Relaxed structures from a DFT study of an N vacancy near the interface of Si3N4 on the polar faces of Al0.25Ga0.75N

They can include metastable forms and reference structures, such as a clean host or a free molecule. Learned potentials proposed many of the starting structures, and made any amorphous part.

A periodic cell (Al20Ga55H21N145Si50, charge -3), relaxed in r2SCAN:
291
Lattice="11.4786 0 0 -0.4415 11.4701 0 -0.3003 -0.2072 23.7841" pbc="T T T"
H 7.639 10.11 0.014
N 10.3 1.162 0.434
N 0.058 6.644 0.518
N 7.14 1.904 0.733
N 9.181 4.4 0.676
N 0.672 3.538 0.787
N 6.09 4.92 0.819
N 2.192 8.914 0.817
N 10.686 9.711 0.817
N 4.404 11.015 0.798
N 3.14 5.862 0.918
N 8.358 7.331 0.934
N 5.32 7.998 0.912
N 1.873 0.513 1.012
N 7.607 10.348 0.997
Ga 2.63 4.072 1.127
Ga 8.832 2.482 1.241
Al 0.519 1.693 1.315
Ga 1.816 7.07 1.346
Ga 10.193 7.881 1.324
Al 9.354 10.97 1.329
Ga 6.653 0.203 1.353
Ga 5.669 2.913 1.41
Ga 10.953 4.892 1.389
Al 4.812 6.225 1.448
Al 0.985 10.264 1.403
Ga 3.67 1.036 1.483
Ga 7.832 5.523 1.46
Ga 3.976 9.292 1.488
Ga 7.048 8.593 1.557
N 0.414 1.75 3.236
N 8.858 2.51 3.243
N 2.655 4.02 3.22
N 9.301 10.941 3.234
N 6.61 0.177 3.325
N 11.009 4.854 3.294
N 1.775 7.111 3.338
N 10.153 7.854 3.278
N 0.93 10.083 3.303
N 3.574 0.945 3.439
N 5.759 3.297 3.381
N 7.88 5.542 3.376
N 4.879 6.309 3.36
N 3.957 9.3 3.41
N 7 8.599 3.456
Al 3.082 5.793 3.835
Ga 1.761 0.457 3.886
Ga 10.168 1.249 3.935
Ga 7.067 1.986 3.926
Ga 0.893 3.523 3.883
Ga 10.62 9.655 3.92
Ga 3.972 2.766 3.957
Ga 9.256 4.278 3.95
Al 6.143 5.034 3.967
Ga 0.014 6.612 3.976
Ga 8.388 7.336 3.974
Al 5.264 8.058 4.009
Al 2.194 8.85 3.977
Ga 7.523 10.423 3.964
Ga 4.426 11.127 4.024
N 3.027 5.833 5.785
N 1.733 0.464 5.864
N 10.137 1.233 5.88
N 7.034 1.948 5.891
N 3.934 2.767 5.902
N 0.823 3.557 5.854
N 9.293 4.299 5.893
N 6.147 5.048 5.851
N 0.005 6.563 5.922
N 8.38 7.364 5.905
N 5.231 8.129 5.879
N 2.207 8.848 5.87
N 10.58 9.653 5.864
N 7.469 10.454 5.911
N 4.423 11.124 5.971
Al 6.591 0.214 6.535
Ga 3.498 0.974 6.541
Ga 0.43 1.754 6.525
Ga 8.796 2.498 6.518
Ga 5.708 3.257 6.525
Ga 2.608 4.052 6.508
Al 11.028 4.801 6.501
Ga 7.913 5.561 6.491
Ga 4.796 6.318 6.493
Al 1.763 7.091 6.469
Ga 10.155 7.88 6.531
Ga 7.013 8.644 6.502
Al 3.932 9.368 6.514
Ga 0.877 10.149 6.53
Ga 9.256 10.921 6.538
N 6.566 0.235 8.421
N 11.017 4.799 8.398
N 7.858 5.572 8.416
N 4.837 6.339 8.442
N 1.749 7.1 8.358
N 6.966 8.64 8.439
N 3.938 9.341 8.39
N 3.444 1.018 8.489
N 0.434 1.724 8.479
N 8.773 2.513 8.453
N 5.659 3.3 8.473
N 2.633 4.014 8.459
N 10.131 7.921 8.466
N 0.872 10.189 8.484
N 9.239 10.924 8.482
Ga 9.221 4.321 9.024
Al 6.12 5.061 9.027
Ga -0.013 6.611 9.022
Ga 8.336 7.378 9.017
Al 5.233 8.114 9.028
Al 1.733 0.466 9.138
Ga 10.116 1.25 9.103
Ga 6.986 2.011 9.122
Al 3.924 2.763 9.132
Ga 0.87 3.522 9.127
Ga 3.041 5.816 9.09
Ga 2.179 8.868 9.106
Ga 7.444 10.431 9.087
Ga 4.325 11.159 9.081
Ga 10.592 9.709 9.191
N 9.196 4.328 10.949
N 6.141 5.1 10.885
N -0.012 6.652 10.947
N 8.352 7.415 10.926
N 5.214 8.132 10.911
N 1.573 0.436 10.985
N 10.052 1.317 11.038
N 3.928 2.827 10.992
N 2.964 5.862 11.023
N 7.443 10.438 11.033
N 4.292 11.057 10.972
N 7.021 2.005 11.088
N 0.82 3.503 11.118
N 2.185 8.822 11.076
N 10.557 9.747 11.199
Ga 10.979 4.868 11.518
Ga 6.431 0.178 11.617
Al 0.355 1.699 11.629
Al 8.766 2.587 11.578
Ga 7.854 5.649 11.552
Ga 4.784 6.325 11.551
Ga 10.105 7.914 11.609
Ga 6.982 8.636 11.563
Al 3.935 9.334 11.602
Ga 5.659 3.327 11.68
Al 1.682 7.083 11.675
Ga 9.141 11.036 11.732
Ga 2.639 4.044 11.784
Ga 0.955 10.167 11.838
Ga 3.364 0.973 12.035
H 0.197 1.491 13.211
N 8.96 2.93 13.384
N 10.788 5.202 13.449
N 5.693 11.188 13.442
N 5.748 3.741 13.535
N 8.074 5.783 13.48
N 4.838 6.34 13.455
N 9.982 7.822 13.51
N 6.987 8.342 13.472
N 1.387 7.147 13.551
N 4.012 8.827 13.579
H 6.623 4.244 13.672
N 2.945 4.327 13.665
N 9.053 -0.041 13.788
H 4.621 1.851 13.811
N 1.487 9.8 13.838
H -0.022 4.533 13.865
Si 9.138 4.557 13.914
H 4.162 9.788 13.921
Si 8.378 7.422 14.008
Si 5.436 7.77 14.046
Si 4.563 4.806 14.15
Si -0.22 6.84 14.116
H 0.435 2.627 14.284
Si 2.363 8.359 14.314
H 9.38 10.969 14.327
Si 5.548 1 14.493
Si 8.785 1.687 14.538
Si 7.016 11.042 14.487
N 0.544 3.364 14.997
N 7.224 1.271 15.093
Si 2.182 3.874 15.102
Si 0.855 10.585 15.131
N 1.484 0.781 15.424
N 9.186 4.319 15.584
N 10.632 10.623 15.563
N 3.342 2.693 15.713
N 8.438 7.822 15.732
N 10.05 1.816 15.761
N 5.653 7.668 15.766
N 4.601 0.28 15.858
N 4.651 4.856 15.93
N -0.405 6.776 15.878
N 6.624 10.144 15.88
Si 10.592 3.434 15.998
N 2.785 8.047 16.019
Si -0.146 0.791 16.147
Si 3.006 1.133 16.163
H 9.042 5.115 16.189
N 1.914 5.218 16.27
Si 7.016 8.542 16.341
Si 4.531 3.333 16.78
Si 9.783 7.561 16.756
Si 4.338 7.887 16.776
N 1.253 10.003 16.787
Si 5.235 10.776 16.849
H 6.367 1.98 16.9
Si 0.464 5.718 17.008
Si 3.413 5.359 17.063
Si -0.398 10.183 17.176
N 11.015 4.186 17.458
Si 2.48 9.135 17.472
N 4.23 9.494 17.494
N 5.666 2.331 17.559
H 6.75 6.039 17.71
N 2.601 1.314 17.818
N 10.266 8.894 17.81
N -0.2 0.3 17.879
N 3.5 3.966 18.047
N 9.346 6.418 17.952
N 4.011 6.666 17.979
N 6.783 0.083 18.085
N 7.042 8.711 18.057
H 2.066 0.572 18.241
H 8.666 2.126 18.43
N 0.551 6.715 18.455
Si 7.872 5.985 18.66
Si 2.655 2.715 18.789
Si 7.311 10.318 18.757
N 9.547 2.184 18.937
Si 9.984 3.865 18.881
Si 5.851 1.272 19.027
N 8.28 4.415 19.199
Si 10.511 6.486 19.234
N 2.051 8.823 19.216
Si 10.267 0.666 19.251
N 8.911 10.638 19.362
Si 10.057 9.273 19.506
Si 6.426 8.095 19.617
Si 4.213 6.249 19.701
N 1.226 3.008 19.762
Si 1.552 7.242 19.801
N 4.902 -0.023 19.882
N 10.853 4.943 19.924
N 3.711 2.32 20.061
N 5.352 4.884 20.072
N 2.5 5.824 20.131
N 7.44 6.836 20.129
N 6.327 2.472 20.242
N 9.843 7.749 20.183
N 4.824 7.895 20.178
N 6.563 9.733 20.192
Si 7.034 4.041 20.308
N 2.071 0.302 20.363
Si 1.055 4.617 20.444
Si 1.661 10.053 20.447
N -0.089 9.867 20.474
Si 3.679 0.765 20.746
Si 4.827 3.349 20.69
Si 4.712 9.757 20.682
Si 1.02 1.577 20.84
N 10.889 0.914 20.938
H -0.45 10.701 20.953
Si 8.638 7.359 21.339
N 0.659 7.351 21.413
H 0.125 8.221 21.379
N 3.076 9.899 21.556
Si 7.178 10.098 21.786
N 8.317 0.265 22.043
N 7.295 4.304 22.047
N 0.704 4.801 22.158
N 9.502 6.018 22.224
N 8.135 8.741 22.179
N 1.473 2.237 22.337
N 10.008 3.011 22.338
N 4.467 3.61 22.349
N 5.466 10.178 22.264
Si 9.767 1.227 22.357
H 7.551 0.793 22.485
N 3.899 0.976 22.455
H 5.44 6.096 22.477
Si -0.2 6.228 22.496
Si 8.901 4.386 22.687
Si 0.245 3.322 22.855
Si 5.726 4.696 22.863
Si 3.998 10.86 22.852
Si 3.184 2.515 23.034
H 1.977 8.689 23.581
H 10.343 9.496 23.578
H 7.98 7.261 23.708
H 5.048 7.855 23.677

A periodic cell (Al20Ga55H21N145Si50, charge -2, net moment 1 μB), relaxed in r2SCAN:
291
Lattice="11.4786 0 0 -0.4415 11.4701 0 -0.3003 -0.2072 23.7841" pbc="T T T"
H 7.647 10.106 0.016
N 10.303 1.17 0.426
N 0.061 6.658 0.518
N 7.138 1.915 0.742
N 9.182 4.413 0.676
N 0.675 3.548 0.792
N 6.092 4.932 0.828
N 2.194 8.923 0.827
N 10.689 9.72 0.826
N 4.405 11.021 0.797
N 3.143 5.875 0.941
N 8.361 7.342 0.939
N 5.323 8.007 0.925
N 1.87 0.516 1.022
N 7.609 10.355 0.997
Ga 2.635 4.084 1.135
Ga 8.834 2.49 1.245
Al 0.518 1.7 1.315
Ga 10.196 7.889 1.329
Al 9.357 10.979 1.33
Ga 6.656 0.21 1.355
Ga 5.668 2.927 1.417
Ga 10.955 4.901 1.395
Ga 1.816 7.081 1.355
Al 0.984 10.268 1.412
Ga 3.667 1.044 1.483
Ga 7.836 5.535 1.465
Al 4.818 6.234 1.461
Ga 3.978 9.3 1.496
Ga 7.052 8.601 1.565
N 0.419 1.751 3.243
N 2.659 4.02 3.236
N 9.307 10.942 3.241
N 6.614 0.176 3.334
N 8.862 2.51 3.254
N 11.014 4.853 3.304
N 10.158 7.855 3.289
N 0.936 10.083 3.316
N 3.579 0.943 3.449
N 5.762 3.295 3.398
N 7.883 5.543 3.385
N 4.885 6.309 3.376
N 1.78 7.114 3.354
N 3.962 9.3 3.423
N 7.004 8.6 3.469
Al 3.088 5.793 3.835
Ga 1.764 0.458 3.884
Ga 10.174 1.25 3.937
Ga 7.074 1.983 3.929
Ga 0.896 3.522 3.889
Ga 10.624 9.655 3.924
Ga 3.975 2.764 3.96
Ga 9.26 4.278 3.953
Al 6.15 5.032 3.972
Ga 0.018 6.61 3.979
Ga 8.394 7.334 3.977
Al 5.269 8.056 4.016
Al 2.199 8.851 3.986
Ga 7.531 10.423 3.965
Ga 4.432 11.125 4.027
N 3.037 5.826 5.801
N 1.744 0.458 5.88
N 10.152 1.224 5.894
N 7.042 1.936 5.912
N 3.941 2.757 5.922
N 0.831 3.544 5.876
N 9.3 4.293 5.907
N 6.156 5.037 5.865
N 0.016 6.553 5.933
N 8.385 7.353 5.917
N 5.237 8.117 5.897
N 2.214 8.844 5.891
N 10.591 9.646 5.88
N 7.477 10.445 5.924
N 4.431 11.114 5.989
Al 6.6 0.2 6.536
Ga 3.505 0.962 6.534
Ga 0.442 1.74 6.535
Ga 8.811 2.489 6.51
Ga 5.718 3.247 6.517
Ga 2.613 4.047 6.503
Al 11.035 4.793 6.5
Ga 7.92 5.551 6.495
Ga 4.807 6.303 6.495
Al 1.769 7.083 6.465
Ga 10.162 7.868 6.524
Ga 7.023 8.634 6.499
Al 3.94 9.357 6.517
Ga 0.885 10.148 6.537
Ga 9.265 10.913 6.536
N 6.572 0.209 8.442
N 11.029 4.784 8.406
N 7.858 5.549 8.437
N 1.761 7.09 8.367
N 6.976 8.621 8.45
N 3.954 9.324 8.412
N 3.459 1 8.517
N 0.455 1.699 8.522
N 8.792 2.497 8.459
N 5.664 3.279 8.489
N 2.643 4.005 8.477
N 4.854 6.31 8.468
N 10.14 7.903 8.47
N 0.886 10.191 8.519
N 9.248 10.91 8.495
Ga 9.234 4.307 9.019
Al 6.134 5.029 9.038
Ga -0.005 6.597 9.015
Ga 8.347 7.357 9.008
Al 5.251 8.084 9.021
Ga 10.125 1.232 9.104
Ga 7.012 1.994 9.087
Al 3.93 2.755 9.089
Ga 0.874 3.514 9.122
Ga 3.05 5.811 9.082
Ga 2.183 8.851 9.103
Ga 7.463 10.403 9.083
Ga 4.341 11.131 9.055
Al 1.755 0.455 9.157
Ga 10.597 9.685 9.181
N 9.212 4.311 10.95
N 6.143 5.005 10.938
N -0.001 6.639 10.946
N 8.358 7.383 10.922
N 5.224 8.085 10.914
N 3.921 2.769 10.999
N 2.977 5.842 11.037
N 7.449 10.41 11.05
N 4.279 11.047 11.004
N 1.714 0.46 11.095
N 10.09 1.295 11.056
N 7.055 1.979 11.068
N 0.835 3.496 11.129
N 2.196 8.802 11.081
N 10.584 9.75 11.205
Ga 10.982 4.865 11.521
Ga 4.797 6.272 11.55
Ga 6.483 0.163 11.591
Al 0.372 1.709 11.649
Al 8.802 2.576 11.573
Ga 5.689 3.236 11.627
Ga 7.876 5.621 11.568
Ga 10.112 7.904 11.596
Ga 6.995 8.597 11.559
Al 3.94 9.266 11.599
Ga 3.503 0.973 11.697
Al 1.679 7.071 11.676
Ga 2.614 4.059 11.776
Ga 9.155 11.019 11.756
Ga 0.956 10.12 11.863
H 0.256 1.539 13.23
H 3.798 1.158 13.296
N 6.078 -0.002 13.421
N 8.929 2.948 13.383
N 10.782 5.206 13.452
N 8.063 5.776 13.491
N 4.995 6.112 13.455
N 9.976 7.822 13.495
N 6.961 8.283 13.451
N 1.379 7.159 13.552
N 4.044 8.693 13.558
N 5.555 3.157 13.726
N 2.929 4.285 13.661
N 8.989 0.014 13.83
N 1.573 9.84 13.828
H -0.03 4.54 13.875
Si 9.133 4.569 13.925
H 4.25 9.63 13.947
H 6.524 3.4 13.962
Si 8.377 7.421 14.003
Si 5.47 7.621 14.043
Si -0.232 6.847 14.117
Si 4.533 4.662 14.213
H 0.421 2.658 14.293
Si 2.369 8.35 14.322
Si 5.548 1.34 14.422
H 9.293 10.987 14.37
Si 6.928 11.199 14.502
Si 8.8 1.729 14.568
N 0.525 3.393 15.009
N 7.214 1.403 15.143
Si 2.146 3.908 15.123
Si 0.874 10.605 15.114
N 1.496 0.808 15.383
N 10.645 10.647 15.525
N 9.17 4.322 15.594
N 3.336 2.744 15.71
N 8.429 7.868 15.713
N 4.617 0.461 15.766
N 10.065 1.841 15.763
N 5.653 7.664 15.758
N 6.553 10.19 15.805
N 4.674 4.843 15.948
N -0.419 6.795 15.87
Si 10.584 3.46 16.025
N 2.778 8.048 16.014
Si -0.135 0.809 16.13
Si 2.992 1.183 16.15
H 9.009 5.116 16.199
N 1.914 5.26 16.255
Si 6.998 8.596 16.302
Si 4.503 3.351 16.844
Si 9.765 7.586 16.75
Si 4.339 7.933 16.761
N 1.248 10.023 16.759
Si 5.221 10.875 16.787
H 6.373 2.056 16.946
Si 0.458 5.754 17.01
Si 3.409 5.4 17.064
Si -0.405 10.202 17.151
N 4.202 9.582 17.399
N 11.024 4.221 17.464
Si 2.47 9.165 17.463
N 5.651 2.374 17.597
H 6.754 6.055 17.696
N -0.196 0.32 17.85
N 2.584 1.357 17.8
N 10.255 8.921 17.789
N 9.341 6.44 17.942
N 4.022 6.705 17.965
N 7.02 8.766 18.016
N 6.768 0.128 18.054
N 3.458 4.008 18.056
H 2.076 0.603 18.235
N 0.55 6.752 18.444
H 8.644 2.163 18.485
Si 7.867 6.004 18.656
Si 7.297 10.362 18.737
Si 2.639 2.741 18.806
N 9.562 2.215 18.916
Si 9.987 3.896 18.893
Si 5.839 1.295 19.047
Si 10.274 0.693 19.238
N 8.282 4.439 19.204
Si 10.509 6.518 19.23
N 2.059 8.853 19.195
N 8.907 10.673 19.329
Si 10.048 9.304 19.49
Si 6.429 8.135 19.592
Si 4.219 6.277 19.702
N 1.224 3.034 19.775
Si 1.552 7.272 19.796
N 4.899 -0.009 19.871
N 10.86 4.979 19.921
N 3.734 2.332 20.036
N 5.35 4.902 20.063
N 2.504 5.859 20.121
N 7.436 6.873 20.107
N 4.826 7.932 20.149
N 9.835 7.781 20.169
N 6.567 9.769 20.174
N 2.072 0.33 20.347
N 6.336 2.489 20.256
Si 7.037 4.062 20.317
N -0.089 9.895 20.441
Si 1.661 10.08 20.435
Si 1.056 4.647 20.454
Si 3.681 0.781 20.745
Si 4.829 3.368 20.699
Si 4.709 9.777 20.678
Si 1.018 1.594 20.85
N 10.889 0.931 20.924
H -0.451 10.724 20.931
Si 8.635 7.386 21.334
N 0.655 7.375 21.398
H 0.115 8.241 21.365
N 3.072 9.918 21.542
Si 7.177 10.125 21.779
N 8.314 0.29 22.031
N 7.295 4.332 22.049
N 0.706 4.822 22.161
N 9.501 6.042 22.216
N 8.13 8.768 22.166
N 1.475 2.25 22.343
N 10.012 3.03 22.333
N 5.464 10.194 22.252
N 3.904 0.988 22.447
Si 9.769 1.242 22.358
N 4.464 3.623 22.352
H 7.548 0.822 22.47
H 5.429 6.106 22.479
Si -0.2 6.251 22.499
Si 8.903 4.405 22.69
Si 0.248 3.339 22.861
Si 5.724 4.71 22.876
Si 3.997 10.872 22.853
Si 3.19 2.518 23.059
H 1.977 8.698 23.591
H 10.354 9.506 23.585
H 7.983 7.264 23.712
H 5.05 7.859 23.689

A periodic cell (Al20Ga55H21N145Si50, net moment 1 μB), relaxed in r2SCAN:
291
Lattice="11.4786 0 0 -0.4415 11.4701 0 -0.3003 -0.2072 23.7841" pbc="T T T"
H 7.271 10.402 0.014
N 10.174 1.224 0.476
N 0.049 6.641 0.532
N 9.191 4.426 0.689
N 6.922 2.053 0.82
N 0.803 3.535 0.837
N 6.133 5.1 0.787
N 2.122 8.918 0.83
N 10.555 9.701 0.815
N 4.302 11.082 0.756
N 1.59 0.422 0.931
N 3.131 5.862 0.912
N 8.319 7.416 0.918
N 5.256 8.084 0.907
N 7.459 10.479 1.002
Ga 8.712 2.53 1.244
Ga 3.335 0.937 1.29
Al 0.392 1.708 1.348
Ga 10.153 7.878 1.328
Al 9.247 10.996 1.315
Ga 6.511 0.325 1.423
Ga 2.724 4.122 1.424
Ga 10.987 4.881 1.394
Ga 7.873 5.62 1.449
Al 4.79 6.315 1.448
Ga 1.793 7.067 1.361
Al 0.831 10.195 1.407
Ga 5.673 3.314 1.478
Ga 6.996 8.678 1.532
Ga 3.897 9.35 1.493
N 9.234 10.96 3.231
N 3.505 1.016 3.278
N 0.361 1.782 3.26
N 8.797 2.538 3.25
N 10.978 4.867 3.305
N 10.119 7.868 3.288
N 0.871 10.1 3.314
N 6.533 0.236 3.369
N 5.696 3.364 3.425
N 2.596 4.085 3.381
N 7.845 5.582 3.373
N 4.838 6.363 3.371
N 1.748 7.133 3.359
N 6.959 8.644 3.443
N 3.901 9.352 3.415
Ga 1.704 0.48 3.872
Ga 10.106 1.265 3.937
Ga 7.016 2.034 3.944
Ga 0.822 3.543 3.944
Ga 9.214 4.31 3.948
Al 3.057 5.858 3.919
Ga 10.557 9.676 3.926
Ga 3.917 2.785 3.975
Al 6.109 5.107 3.994
Ga -0.02 6.63 3.986
Ga 8.347 7.377 3.975
Al 5.226 8.114 4.009
Al 2.144 8.879 3.989
Ga 7.46 10.462 3.965
Ga 4.338 11.189 3.998
N 3.009 5.864 5.843
N 1.712 0.483 5.858
N 10.108 1.247 5.889
N 7 1.976 5.91
N 3.903 2.769 5.918
N 0.789 3.565 5.904
N 9.263 4.319 5.899
N 6.119 5.076 5.873
N -0.021 6.578 5.937
N 8.347 7.385 5.911
N 5.2 8.156 5.888
N 2.171 8.87 5.889
N 10.546 9.674 5.877
N 7.429 10.477 5.917
N 4.369 11.158 5.958
Al 6.55 0.232 6.524
Ga 0.4 1.756 6.54
Ga 8.774 2.518 6.514
Ga 5.679 3.282 6.526
Ga 2.58 4.07 6.516
Al 10.995 4.819 6.515
Ga 7.89 5.582 6.501
Ga 4.781 6.347 6.52
Al 1.73 7.114 6.488
Ga 10.126 7.895 6.529
Ga 6.986 8.665 6.503
Al 3.899 9.392 6.511
Ga 0.843 10.171 6.535
Ga 9.219 10.936 6.538
Ga 3.461 0.986 6.556
N 6.54 0.227 8.429
N 11.001 4.803 8.412
N 7.838 5.568 8.434
N 1.734 7.11 8.378
N 6.952 8.639 8.447
N 3.929 9.346 8.403
N 3.429 1.016 8.518
N 0.427 1.712 8.516
N 8.766 2.515 8.454
N 5.638 3.298 8.486
N 2.619 4.021 8.478
N 4.833 6.332 8.477
N 10.115 7.925 8.471
N 0.854 10.208 8.511
N 9.218 10.927 8.49
Ga 9.209 4.324 9.028
Al 6.114 5.046 9.047
Ga -0.031 6.614 9.025
Ga 8.323 7.375 9.015
Al 5.227 8.106 9.028
Ga 10.098 1.247 9.104
Ga 6.986 2.01 9.086
Al 3.906 2.771 9.099
Ga 0.85 3.528 9.127
Ga 3.027 5.828 9.089
Ga 2.161 8.873 9.107
Ga 7.433 10.421 9.082
Ga 4.314 11.148 9.063
Al 1.725 0.467 9.163
Ga 10.568 9.706 9.186
N 6.133 5.008 10.941
N -0.013 6.648 10.947
N 8.348 7.389 10.924
N 5.213 8.095 10.916
N 10.075 1.3 11.05
N 3.907 2.772 10.999
N 9.2 4.318 10.95
N 2.968 5.848 11.037
N 7.434 10.417 11.044
N 4.266 11.056 11.003
N 1.693 0.461 11.089
N 7.043 1.986 11.059
N 0.823 3.5 11.127
N 2.183 8.813 11.077
N 10.564 9.761 11.207
Ga 10.972 4.871 11.524
Ga 6.468 0.173 11.59
Al 8.79 2.582 11.574
Ga 5.675 3.236 11.629
Ga 7.866 5.625 11.579
Ga 4.787 6.277 11.555
Ga 10.103 7.907 11.603
Ga 6.986 8.602 11.564
Al 3.931 9.274 11.608
Ga 3.481 0.976 11.708
Al 0.357 1.712 11.651
Al 1.672 7.077 11.675
Ga 2.607 4.063 11.783
Ga 9.135 11.03 11.754
Ga 0.949 10.123 11.867
H 0.236 1.507 13.228
H 3.725 1.128 13.287
N 6.091 0.002 13.421
N 8.942 2.939 13.382
N 10.794 5.196 13.451
N 8.075 5.766 13.495
N 5.004 6.105 13.454
N 1.392 7.148 13.548
N 9.992 7.814 13.496
N 6.977 8.278 13.45
N 4.056 8.69 13.558
N 5.576 3.139 13.725
N 2.951 4.268 13.659
N 9.019 -0.009 13.8
N 1.576 9.828 13.816
H 6.548 3.389 13.944
H -0.016 4.529 13.871
Si 9.147 4.56 13.931
Si 8.393 7.41 14.005
Si 5.485 7.613 14.043
H 4.259 9.623 13.955
Si -0.216 6.835 14.117
Si 4.554 4.65 14.213
H 0.441 2.641 14.293
Si 2.382 8.337 14.318
Si 5.601 1.337 14.449
H 9.318 10.966 14.351
Si 6.953 11.176 14.486
Si 8.835 1.715 14.562
N 0.548 3.38 15.002
N 7.257 1.379 15.145
Si 2.171 3.887 15.121
Si 0.892 10.596 15.11
N 1.52 0.797 15.384
N 10.664 10.637 15.529
N 9.197 4.309 15.598
N 3.37 2.728 15.711
N 8.458 7.845 15.713
N 4.656 0.456 15.774
N 10.09 1.825 15.766
N 5.682 7.644 15.755
N 6.585 10.169 15.791
N 4.706 4.826 15.946
N -0.392 6.775 15.869
Si 10.61 3.445 16.025
N 2.803 8.029 16.01
Si -0.108 0.795 16.139
Si 3.02 1.169 16.149
H 9.036 5.1 16.208
N 1.944 5.239 16.251
Si 7.029 8.577 16.294
N 1.276 10.007 16.749
Si 4.54 3.335 16.846
Si 9.795 7.564 16.751
Si 4.367 7.912 16.756
Si 5.262 10.854 16.782
H 6.425 2.056 16.945
Si 0.49 5.733 17.006
Si 3.438 5.381 17.056
Si -0.376 10.181 17.149
Si 2.501 9.15 17.45
N 4.238 9.562 17.387
N 11.06 4.191 17.47
N 5.699 2.362 17.6
H 6.787 6.019 17.706
N 2.595 1.342 17.798
N 10.291 8.897 17.791
N -0.156 0.298 17.862
N 9.38 6.409 17.941
N 6.844 0.109 18.039
N 4.055 6.681 17.961
N 7.072 8.747 18.007
N 3.493 3.995 18.059
H 2.028 0.61 18.199
N 0.59 6.724 18.443
H 8.732 2.115 18.48
Si 7.912 5.965 18.655
Si 7.359 10.34 18.735
Si 2.673 2.725 18.801
Si 10.038 3.865 18.907
Si 5.903 1.263 19.026
N 9.621 2.184 18.97
N 8.326 4.402 19.209
Si 10.552 6.488 19.225
N 2.095 8.828 19.184
Si 10.342 0.665 19.273
N 8.965 10.649 19.356
Si 10.097 9.276 19.493
Si 6.489 8.101 19.57
Si 4.256 6.242 19.69
N 4.96 -0.091 19.803
N 1.29 3.01 19.821
Si 1.592 7.249 19.79
N 10.909 4.954 19.934
N 3.803 2.287 19.994
N 5.383 4.853 20.093
N 2.546 5.838 20.128
N 7.484 6.838 20.107
N 4.884 7.894 20.128
N 9.886 7.75 20.166
N 6.628 9.73 20.17
N 6.387 2.44 20.277
Si 7.079 4.022 20.317
N 2.123 0.293 20.362
Si 1.704 10.037 20.433
Si 1.108 4.634 20.467
N -0.043 9.867 20.451
Si 3.755 0.719 20.637
Si 4.768 9.703 20.649
Si 4.874 3.311 20.713
Si 1.106 1.574 20.899
N 10.964 0.922 20.989
H -0.402 10.682 20.965
Si 8.686 7.356 21.323
N 0.694 7.355 21.408
H 0.151 8.218 21.367
N 3.124 9.834 21.526
Si 7.251 10.07 21.768
N 8.354 0.267 22.008
N 7.331 4.313 22.056
N 0.768 4.816 22.18
N 9.542 6.021 22.218
N 8.205 8.732 22.175
H 7.534 0.833 22.256
N 4.075 0.893 22.307
N 5.524 10.108 22.255
Si 9.789 1.255 22.371
N 1.627 2.255 22.393
N 10.098 3.033 22.382
N 4.489 3.558 22.394
H 5.398 6.099 22.394
Si -0.165 6.233 22.497
Si 8.95 4.402 22.695
Si 5.743 4.732 22.83
Si 4.047 10.785 22.793
Si 0.368 3.339 22.898
Si 3.357 2.277 23.016
H 1.902 8.689 23.593
H 10.204 9.47 23.575
H 7.962 7.367 23.69
H 4.982 7.932 23.67
